Relaxed crystal structures

SbSCl (P21/m), relaxed in r2SCAN+D4:
{"group": "P2_1/m", "cell": {"a": 4.381, "b": 3.667, "c": 11.419, "beta": 68.38}, "sites": [["Sb", "2e", 0.2923, 0.25, 0.1972], ["S", "2e", 0.689, 0.75, 0.1003], ["Cl", "2e", 0.3891, 0.25, 0.3889]]}

SbSeCl (P21/m), relaxed in r2SCAN+D4:
{"group": "P2_1/m", "cell": {"a": 4.488, "b": 3.814, "c": 11.599, "beta": 112.1}, "sites": [["Sb", "2e", 0.2118, 0.25, 0.2081], ["Se", "2e", 0.7986, 0.75, 0.1035], ["Cl", "2e", 0.1196, 0.25, 0.3969]]}

SbCl (P21/m), relaxed in r2SCAN+D4:
{"group": "P2_1/m", "cell": {"a": 4.622, "b": 4.29, "c": 6.461, "beta": 89.29}, "sites": [["Sb", "2e", 0.2121, 0.25, -0.0129], ["Cl", "2e", 0.2626, 0.25, 0.3536]]}

SbSCl (P4/nmm), relaxed in r2SCAN+D4:
{"group": "P4/nmm", "origin": 2, "cell": {"a": 3.863, "c": 10.822}, "sites": [["Sb", "2c", 0.25, 0.25, 0.1689], ["S", "2c", 0.75, 0.75, 0.141], ["Cl", "2c", 0.25, 0.25, 0.3849]]}

SbSCl (C2/m), relaxed in r2SCAN+D4:
{"group": "C2/m", "cell": {"a": 11.899, "b": 3.88, "c": 8.382, "beta": 126.76}, "sites": [["Sb", "4i", 0.3608, 0, 0.2392], ["S", "4i", 0.3284, 0, 0.9186], ["Cl", "4i", 0.065, 0, 0.3461]]}

SbSCl (Pm), relaxed in r2SCAN+D4:
{"group": "Pm", "cell": {"a": 4.369, "b": 3.594, "c": 5.961, "beta": 67.93}, "sites": [["Sb", "1a", 0, 0, 0], ["S", "1b", 0.3939, 0.5, 0.8051], ["Cl", "1a", 0.0946, 0, 0.3726]]}
